Relaxed structures from a DFT study of CH3CH2CH2 adsorbed on Ru(10-11)

They can include metastable forms and reference structures, such as a clean host or a free molecule. Learned potentials proposed many of the starting structures, and made any amorphous part.

A slab (C3H7Ru56), relaxed in rev-vdW-DF2 with the first 28 atoms held:
66
Lattice="9.7555 0 0 -4.8777 9.4871 0 0 0 25" pbc="T T F"
Ru 3.493 0 6
Ru 8.371 1.355 6
Ru 3.493 2.711 6
Ru -1.385 4.066 6
Ru 3.493 5.421 6
Ru -1.385 6.777 6
Ru 3.493 8.132 6
Ru 0.866 0 6.343
Ru 5.743 1.355 6.343
Ru 0.866 2.711 6.343
Ru 5.744 4.066 6.343
Ru 0.866 5.421 6.343
Ru 5.744 6.777 6.343
Ru 0.866 8.132 6.343
Ru 7.241 0 8.058
Ru 2.363 1.355 8.058
Ru 7.241 2.711 8.058
Ru 2.363 4.066 8.058
Ru -2.515 5.421 8.058
Ru 2.363 6.777 8.058
Ru -2.515 8.132 8.058
Ru 4.614 0 8.401
Ru -0.264 1.355 8.401
Ru 4.614 2.711 8.401
Ru -0.264 4.066 8.401
Ru 4.614 5.421 8.401
Ru -0.264 6.777 8.401
Ru 4.614 8.132 8.401
Ru 6.111 1.368 10.143
Ru 1.223 2.72 10.136
Ru 6.108 4.067 10.149
Ru 1.227 0.019 10.153
Ru 1.227 5.421 10.152
Ru 6.093 6.782 10.158
Ru 1.218 8.142 10.153
Ru 8.355 0.008 10.485
Ru 3.482 1.375 10.498
Ru 8.357 2.715 10.486
Ru 3.487 4.061 10.499
Ru -1.405 5.427 10.488
Ru 3.472 6.784 10.483
Ru -1.407 8.136 10.482
Ru 5.019 5.442 12.141
Ru 0.132 6.783 12.147
Ru 5.006 8.145 12.145
Ru 0.138 9.481 12.133
Ru 0.148 1.364 12.152
Ru 4.974 2.718 12.215
Ru 0.143 4.073 12.15
Ru 7.24 1.354 12.421
Ru 7.244 4.072 12.434
Ru 2.33 5.454 12.418
Ru -2.531 6.794 12.426
Ru 2.341 8.141 12.426
Ru -2.536 9.47 12.423
Ru 2.357 2.732 12.499
C 4.093 2.782 14.176
H 2.941 2.653 14.315
H 4.327 4.935 14.48
H 4.442 1.84 14.636
H 6.645 3.927 14.709
C 4.485 3.984 15.044
C 5.918 3.922 15.553
H 3.802 4.052 15.913
H 6.104 2.998 16.122
H 6.159 4.786 16.189

A slab (C3H7Ru56), relaxed in rev-vdW-DF2 with the first 28 atoms held:
66
Lattice="9.7555 0 0 -4.8777 9.4871 0 0 0 25" pbc="T T F"
Ru 3.493 0 6
Ru 8.371 1.355 6
Ru 3.493 2.711 6
Ru -1.385 4.066 6
Ru 3.493 5.421 6
Ru -1.385 6.777 6
Ru 3.493 8.132 6
Ru 0.866 0 6.343
Ru 5.743 1.355 6.343
Ru 0.866 2.711 6.343
Ru 5.744 4.066 6.343
Ru 0.866 5.421 6.343
Ru 5.744 6.777 6.343
Ru 0.866 8.132 6.343
Ru 7.241 0 8.058
Ru 2.363 1.355 8.058
Ru 7.241 2.711 8.058
Ru 2.363 4.066 8.058
Ru -2.515 5.421 8.058
Ru 2.363 6.777 8.058
Ru -2.515 8.132 8.058
Ru 4.614 0 8.401
Ru -0.264 1.355 8.401
Ru 4.614 2.711 8.401
Ru -0.264 4.066 8.401
Ru 4.614 5.421 8.401
Ru -0.264 6.777 8.401
Ru 4.614 8.132 8.401
Ru 6.1 4.071 10.15
Ru 1.224 0.009 10.151
Ru 6.112 1.365 10.161
Ru 1.228 2.716 10.151
Ru 1.223 5.428 10.152
Ru 6.101 6.788 10.151
Ru 1.221 8.135 10.158
Ru 8.349 0.005 10.487
Ru 3.5 1.353 10.493
Ru 8.353 2.723 10.482
Ru 3.475 4.077 10.485
Ru -1.408 5.42 10.484
Ru 3.477 6.78 10.484
Ru -1.387 8.145 10.49
Ru 0.148 1.363 12.133
Ru 5.001 2.748 12.137
Ru 0.142 4.065 12.144
Ru 5.016 5.435 12.146
Ru 0.11 6.749 12.135
Ru 5.018 8.139 12.143
Ru 5.011 0.014 12.192
Ru 2.338 0.009 12.422
Ru 2.347 2.717 12.429
Ru 7.221 4.093 12.422
Ru 2.347 5.422 12.425
Ru -2.537 6.79 12.425
Ru 7.254 1.365 12.503
Ru 2.365 8.096 12.452
C 1.493 9.479 14.05
H 7.612 1.899 14.306
H 0.385 9.419 14.287
H 1.878 8.446 14.364
C 7.056 1.062 14.906
H 3.996 9.424 15.266
H 6.297 1.655 15.438
C 8.124 0.502 15.841
H 8.64 1.309 16.378
H 2.788 9.313 16.579

A slab (C3H7Ru56), relaxed in rev-vdW-DF2 with the first 28 atoms held:
66
Lattice="9.7555 0 0 -4.8777 9.4871 0 0 0 25" pbc="T T F"
Ru 3.493 0 6
Ru 8.371 1.355 6
Ru 3.493 2.711 6
Ru -1.385 4.066 6
Ru 3.493 5.421 6
Ru -1.385 6.777 6
Ru 3.493 8.132 6
Ru 0.866 0 6.343
Ru 5.743 1.355 6.343
Ru 0.866 2.711 6.343
Ru 5.744 4.066 6.343
Ru 0.866 5.421 6.343
Ru 5.744 6.777 6.343
Ru 0.866 8.132 6.343
Ru 7.241 0 8.058
Ru 2.363 1.355 8.058
Ru 7.241 2.711 8.058
Ru 2.363 4.066 8.058
Ru -2.515 5.421 8.058
Ru 2.363 6.777 8.058
Ru -2.515 8.132 8.058
Ru 4.614 0 8.401
Ru -0.264 1.355 8.401
Ru 4.614 2.711 8.401
Ru -0.264 4.066 8.401
Ru 4.614 5.421 8.401
Ru -0.264 6.777 8.401
Ru 4.614 8.132 8.401
Ru 6.096 4.076 10.146
Ru 1.229 8.137 10.148
Ru 1.232 0.003 10.153
Ru 6.1 1.358 10.156
Ru 1.22 2.719 10.154
Ru 1.225 5.434 10.16
Ru 6.107 6.791 10.165
Ru 8.36 0.011 10.479
Ru 3.466 1.357 10.496
Ru 8.351 2.725 10.487
Ru 3.475 4.06 10.487
Ru -1.416 5.43 10.502
Ru 3.492 6.776 10.479
Ru -1.408 8.132 10.484
Ru 5.039 0.013 12.125
Ru 0.132 1.369 12.141
Ru 5.016 2.71 12.144
Ru 0.136 4.079 12.144
Ru 5.003 5.416 12.133
Ru 0.161 6.774 12.133
Ru 4.976 8.146 12.135
Ru 7.236 1.362 12.431
Ru 2.344 2.727 12.43
Ru 7.216 4.044 12.419
Ru 2.355 5.426 12.434
Ru 2.356 8.137 12.428
Ru 2.348 0.042 12.472
Ru -2.503 6.782 12.57
H -3.166 6.187 14.17
C -1.958 8.118 14.21
H -2.402 9.152 14.431
H -0.893 8.137 14.476
C -2.728 7.039 14.914
H -3.689 7.409 15.303
H -0.993 5.871 15.489
C -1.932 6.231 15.935
H -2.504 5.359 16.283
H -1.691 6.861 16.804

A slab (C3H7Ru56), relaxed in rev-vdW-DF2 with the first 28 atoms held:
66
Lattice="9.7555 0 0 -4.8777 9.4871 0 0 0 25" pbc="T T F"
Ru 3.493 0 6
Ru 8.371 1.355 6
Ru 3.493 2.711 6
Ru -1.385 4.066 6
Ru 3.493 5.421 6
Ru -1.385 6.777 6
Ru 3.493 8.132 6
Ru 0.866 0 6.343
Ru 5.743 1.355 6.343
Ru 0.866 2.711 6.343
Ru 5.744 4.066 6.343
Ru 0.866 5.421 6.343
Ru 5.744 6.777 6.343
Ru 0.866 8.132 6.343
Ru 7.241 0 8.058
Ru 2.363 1.355 8.058
Ru 7.241 2.711 8.058
Ru 2.363 4.066 8.058
Ru -2.515 5.421 8.058
Ru 2.363 6.777 8.058
Ru -2.515 8.132 8.058
Ru 4.614 0 8.401
Ru -0.264 1.355 8.401
Ru 4.614 2.711 8.401
Ru -0.264 4.066 8.401
Ru 4.614 5.421 8.401
Ru -0.264 6.777 8.401
Ru 4.614 8.132 8.401
Ru 1.222 0.005 10.15
Ru 6.101 1.362 10.152
Ru 1.223 2.722 10.151
Ru 6.098 4.069 10.158
Ru 1.225 5.43 10.151
Ru 6.112 6.786 10.162
Ru 1.227 8.137 10.151
Ru 8.352 0.01 10.485
Ru 3.469 1.354 10.483
Ru 8.354 2.714 10.485
Ru 3.489 4.078 10.489
Ru -1.406 5.425 10.488
Ru 3.499 6.774 10.493
Ru -1.403 8.143 10.483
Ru 0.137 1.368 12.146
Ru 4.989 2.683 12.134
Ru 0.14 4.072 12.144
Ru 0.147 6.783 12.135
Ru 5.001 8.168 12.139
Ru 0.142 9.486 12.144
Ru 5.01 5.433 12.189
Ru 2.344 0.028 12.421
Ru 7.224 1.355 12.426
Ru 2.341 2.724 12.425
Ru 2.338 5.43 12.422
Ru 2.345 8.138 12.428
Ru 7.244 4.031 12.452
Ru -2.503 6.787 12.502
C 6.354 5.407 14.047
H 5.245 5.312 14.279
H -2.162 7.307 14.327
H 6.767 4.386 14.366
C -2.782 6.51 14.912
H 5.179 7.721 15.079
H -1.99 6.071 15.539
C 5.958 7.295 15.732
H -3.317 8.124 16.27
H 5.471 6.635 16.467

A slab (C3H7Ru56), relaxed in rev-vdW-DF2 with the first 28 atoms held:
66
Lattice="9.7555 0 0 -4.8777 9.4871 0 0 0 25" pbc="T T F"
Ru 3.493 0 6
Ru 8.371 1.355 6
Ru 3.493 2.711 6
Ru -1.385 4.066 6
Ru 3.493 5.421 6
Ru -1.385 6.777 6
Ru 3.493 8.132 6
Ru 0.866 0 6.343
Ru 5.743 1.355 6.343
Ru 0.866 2.711 6.343
Ru 5.744 4.066 6.343
Ru 0.866 5.421 6.343
Ru 5.744 6.777 6.343
Ru 0.866 8.132 6.343
Ru 7.241 0 8.058
Ru 2.363 1.355 8.058
Ru 7.241 2.711 8.058
Ru 2.363 4.066 8.058
Ru -2.515 5.421 8.058
Ru 2.363 6.777 8.058
Ru -2.515 8.132 8.058
Ru 4.614 0 8.401
Ru -0.264 1.355 8.401
Ru 4.614 2.711 8.401
Ru -0.264 4.066 8.401
Ru 4.614 5.421 8.401
Ru -0.264 6.777 8.401
Ru 4.614 8.132 8.401
Ru 1.228 0.005 10.148
Ru 1.219 5.431 10.146
Ru 6.109 1.359 10.155
Ru 1.223 2.714 10.156
Ru 6.098 4.074 10.154
Ru 6.103 6.789 10.159
Ru 1.23 8.146 10.166
Ru 8.347 -0.001 10.485
Ru 3.482 1.365 10.479
Ru 8.344 2.712 10.495
Ru 3.474 4.08 10.487
Ru -1.403 5.415 10.486
Ru 3.463 6.784 10.501
Ru -1.386 8.132 10.479
Ru 4.979 0.013 12.138
Ru 0.161 1.368 12.125
Ru 5.008 2.724 12.14
Ru 0.138 4.065 12.143
Ru 5.014 5.435 12.144
Ru 0.126 6.771 12.132
Ru 5.037 8.129 12.133
Ru 2.353 0.006 12.425
Ru 2.357 2.717 12.431
Ru 7.222 4.082 12.429
Ru 2.339 5.402 12.42
Ru -2.523 6.782 12.433
Ru 7.229 1.401 12.473
Ru 2.373 8.138 12.574
H 1.738 7.535 14.206
C 2.909 9.476 14.216
H 7.374 1.037 14.435
H 3.974 9.47 14.478
H 5.077 0.017 14.847
C 2.09 8.435 14.926
H 2.719 7.856 15.62
C 0.795 8.916 15.569
H 0.174 8.076 15.91
H 5.901 0.076 16.43
